Relaxed surfaces of GdRuO4 (Pca21)

Miller indices refer to the conventional cell with roughly a = 5.5 Å, b = 5.0 Å, c = 10.7 Å. A slab's termination, or an adsorbate's site, needn't be the most stable one. Unless it was free, the lattice is the bulk crystal's, which may come from another functional.

A (110) slab (12 Gd, 48 O and 12 Ru atoms, net moment 4 μB), relaxed in r2SCAN:
72
Lattice="7.4113 0 0 0 10.722 0 0 0 26.727" pbc="T T F"
O 6.3 9.699 7.57
O 2.29 6.663 7.801
O 3.781 9.063 8.287
O 5.26 6.682 8.38
Ru 2.017 8.272 8.649
Ru 5.683 8.456 8.572
O 0.156 7.732 8.866
O 1.631 10.146 8.993
O 5.2 3.958 9.158
O 0.724 2.227 9.303
Gd 3.477 5.492 9.285
Gd 6.983 5.506 9.475
Gd 3.641 0.141 9.757
Gd 7.296 0.13 10.094
O 1.563 4.729 10.058
O 5.48 1.414 10.174
O 2.675 7.601 10.269
O 5.511 9.192 10.292
O 3.157 2.437 10.505
Ru 1.28 2.958 10.854
Ru 4.987 3.118 10.855
O 6.841 3.801 11.255
O 4.323 4.867 11.32
O 6.541 6.675 11.33
O 0.778 1.348 11.698
O 0.6 9.062 11.739
O 3.041 10.18 11.707
Ru 6.135 8.342 12.15
Ru 2.451 8.366 12.13
O 4.27 7.811 12.458
O 1.76 6.721 12.647
O 5.95 10.203 12.623
O 1.77 3.79 12.773
O 4.854 2.402 12.863
Gd 7.394 5.367 13.01
Gd 3.462 5.366 13.263
Gd 0.629 0.005 13.464
Gd 4.108 0.006 13.717
O 6.648 7.763 13.864
O 2.321 9.151 13.954
O 2.331 1.36 14.08
O 5.552 4.842 14.104
O 7.232 2.45 14.269
Ru 1.64 3.005 14.597
Ru 5.367 2.981 14.577
O 3.491 3.701 14.988
O 1.049 4.819 15.02
O 3.313 6.709 15.029
O 4.961 1.314 15.397
O 7.179 10.228 15.407
O 4.661 9.162 15.472
Ru 2.81 8.319 15.873
Ru 6.515 8.479 15.872
O 0.934 7.798 16.222
O 5.991 3.831 16.435
O 1.416 2.24 16.458
Gd 4.206 5.491 16.633
O 6.022 6.775 16.553
O 2.528 10.09 16.669
Gd 0.45 5.502 16.97
Gd 4.519 0.145 17.252
Gd 0.614 0.131 17.442
O 3.367 7.588 17.424
O 6.302 9.319 17.569
O 2.46 4.785 17.734
O 3.935 2.371 17.861
Ru 2.074 2.911 18.078
Ru 5.819 3.095 18.155
O 6.242 1.321 18.347
O 0.31 3.702 18.44
O 1.801 1.302 18.926
O 5.202 4.338 19.157

A (100) slab (8 Gd, 32 O and 8 Ru atoms, net moment 4 μB), relaxed in r2SCAN:
48
Lattice="4.9609 0 0 0 10.722 0 0 0 25.625" pbc="T T F"
O 2.882 6.423 7.42
O 4.634 9.072 7.591
O 4.685 1.661 7.939
O 2.201 2.77 8.333
Ru 3.643 7.811 8.255
Gd 1.474 4.809 8.51
Gd 1.017 0.113 8.936
O 2.174 8.507 9.122
O 4.399 4.162 9.172
Ru 3.706 2.319 9.318
O 4.776 6.907 9.459
O 3.065 0.483 9.647
O 1.939 5.94 10.326
O 0.293 1.629 10.609
O 0.364 9.401 10.604
Ru 1.257 7.764 10.718
O 2.748 2.965 11.062
Gd 3.945 5.295 11.117
Gd 3.881 0.023 11.746
O 2.726 8.344 11.817
O 0.481 4.043 12.14
Ru 1.327 2.37 12.171
O 0.251 6.99 12.237
O 1.867 0.538 12.467
O 3.094 5.899 13.158
O 4.71 1.629 13.388
Ru 3.634 7.731 13.454
O 4.479 9.404 13.485
O 2.235 2.983 13.808
Gd 1.08 5.384 13.879
Gd 1.016 10.656 14.508
O 2.213 8.326 14.563
Ru 3.704 2.403 14.907
O 4.597 4.04 15.021
O 4.668 6.99 15.016
O 3.022 0.579 15.299
O 1.896 5.844 15.978
O 0.184 1.546 16.166
Ru 1.255 7.68 16.307
O 2.787 3.146 16.503
O 0.562 9.523 16.453
Gd 3.944 5.474 16.689
Gd 3.487 10.17 17.116
O 2.76 8.131 17.292
Ru 1.318 2.45 17.37
O 0.276 7.022 17.686
O 0.327 3.711 18.034
O 2.079 1.062 18.205

A (010) slab (12 Gd, 48 O and 12 Ru atoms), relaxed in r2SCAN:
72
Lattice="5.5061 0 0 0 10.722 0 0 0 29.777" pbc="T T F"
O 3.171 1.905 7.533
O 5.087 7.266 7.531
O 5.196 3.867 8.008
O 3.061 9.227 8.008
Gd 1.84 0.188 8.63
Gd 0.912 5.55 8.63
Ru 3.673 3.06 8.729
Ru 4.584 8.42 8.729
O 3 4.772 9.13
O 5.258 10.131 9.129
O 1.846 2.31 9.72
O 0.906 7.671 9.721
O 4.55 2.333 10.204
O 3.708 7.694 10.205
O 0.358 4.785 10.551
O 2.394 10.146 10.551
Ru 0.721 2.919 11.112
Ru 2.031 8.28 11.113
Gd 3.763 5.287 11.353
Gd 4.495 10.647 11.353
O 0.695 1.266 11.955
O 2.056 6.626 11.955
O 2.229 3.681 12.166
O 0.524 9.042 12.166
O 4.961 3.676 12.651
O 3.298 9.037 12.651
O 3.464 1.271 12.822
O 4.795 6.632 12.823
Gd 1.014 5.31 13.488
Gd 1.739 10.671 13.488
Ru 3.421 2.929 13.686
Ru 4.838 8.29 13.686
O 3.134 4.762 14.25
O 5.125 10.123 14.25
O 1.81 2.342 14.631
O 0.944 7.703 14.631
O 4.563 2.342 15.146
O 3.696 7.703 15.146
O 0.381 4.762 15.527
O 2.372 10.123 15.527
Ru 0.668 2.929 16.091
Ru 2.085 8.29 16.091
Gd 3.767 5.31 16.289
Gd 4.493 10.671 16.289
O 0.711 1.271 16.954
O 2.042 6.632 16.955
O 2.208 3.676 17.126
O 0.545 9.037 17.126
O 4.982 3.681 17.611
O 3.277 9.042 17.611
O 3.45 1.265 17.822
O 4.811 6.627 17.822
Gd 1.011 5.286 18.424
Gd 1.743 10.648 18.424
Ru 3.475 2.919 18.664
Ru 4.786 8.28 18.665
O 3.112 4.785 19.226
O 5.148 10.146 19.226
O 1.798 2.333 19.572
O 0.956 7.694 19.573
O 4.6 2.309 20.056
O 3.661 7.671 20.057
O 0.248 4.77 20.648
O 2.506 10.133 20.647
Ru 0.922 3.059 21.048
Ru 1.833 8.421 21.048
Gd 4.594 0.189 21.147
Gd 3.666 5.549 21.147
O 2.445 3.866 21.769
O 0.31 9.228 21.769
O 0.419 1.905 22.246
O 2.335 7.266 22.245

A (112) slab (16 Gd, 64 O and 16 Ru atoms, net moment 0.4 μB), relaxed in r2SCAN with the first 40 atoms held:
96
Lattice="7.4113 0 0 -0.7699 13.0114 0 0 0 28.265" pbc="T T F"
O 1.526 1.473 11.9
Ru 0.552 6.94 12.11
Gd 2.592 9.845 12.075
Ru 4.208 6.909 12.155
Gd 6.075 9.705 12.279
Gd 7.208 3.071 12.465
O 4.37 11.182 12.5
Gd 3.279 2.931 12.669
O 0.746 8.784 12.673
O 6.065 7.357 12.805
O -0.61 12.196 12.905
Ru 4.984 12.878 12.935
Ru 1.229 12.848 12.98
O 3.897 0.634 13.122
O 4.094 5.377 13.36
O 3.65 8.28 13.405
O 6.312 1.525 13.768
O 1.501 3.807 13.764
O 1.024 6.518 14.026
O 1.778 11.367 14.111
O 1.805 1.021 14.501
O 5.855 9.785 14.531
O 6.481 4.549 14.566
O 4.107 3.115 14.77
O 4.847 12.397 14.938
Ru 4.642 4.852 15.148
Gd 6.683 7.757 15.112
Ru 0.888 4.821 15.193
Gd 2.754 7.617 15.316
Gd 3.887 0.983 15.502
O 1.049 9.094 15.537
Gd -0.041 0.843 15.706
O 4.836 6.696 15.71
O 2.745 5.269 15.842
O 3.481 10.108 15.943
Ru 1.663 10.79 15.973
Ru 5.32 10.76 16.018
O -0.194 11.557 16.159
O 0.773 3.289 16.398
O 0.33 6.192 16.442
O 0.824 8.08 7.81
O 0.398 10.874 8.173
O 1.843 3.415 8.442
O 5.705 0.986 8.494
O 5.778 8.792 8.605
O 3.486 7.304 8.696
O 4.122 10.955 8.916
O 4.935 3.786 8.962
Ru 0.226 9.182 9.029
O 1.191 0.546 9.13
Ru 4.019 8.979 9.147
Gd 6.044 12.137 9.233
Gd 2.106 11.984 9.258
Gd 3.147 5.116 9.392
Gd 6.623 5.112 9.73
O 3.483 1.483 9.848
Ru 1.685 2.231 9.83
O 2.09 9.557 9.78
Ru 5.313 2.093 9.893
O 7.205 2.859 10.089
O 0.075 7.374 10.323
O -0.532 10.461 10.469
O 4.84 5.915 10.687
O 2.2 3.818 10.895
O 4.352 8.656 11.003
O 5.886 0.463 11.078
O 1.78 11.899 11.436
O 5.142 3.174 11.546
O 2.409 6.669 11.527
O -0.025 5.194 11.751
O 5.589 1.791 16.81
O 2.299 12.415 16.926
O 5.188 4.466 17.02
O 5.948 9.254 17.09
O 5.161 11.992 17.557
O 3.131 2.474 17.715
O 2.507 7.485 17.704
O 0.827 0.959 17.963
Ru 1.228 2.81 18.119
Gd 3.452 5.474 18.091
O 1.518 10.39 18.214
Ru 4.99 2.529 18.396
Gd 6.871 5.546 18.358
Gd -0.219 11.822 18.409
Gd 3.447 11.728 18.703
O 6.874 3.098 18.835
O 1.525 4.587 18.791
O 5.081 6.899 18.929
O 0.057 7.894 18.853
Ru 5.682 8.714 18.865
Ru 1.949 8.669 18.967
O 3.833 9.479 18.984
O 4.806 1.017 19.326
O 4.597 3.949 19.43
O 6.227 10.304 19.686
O 2.002 8.369 20.622
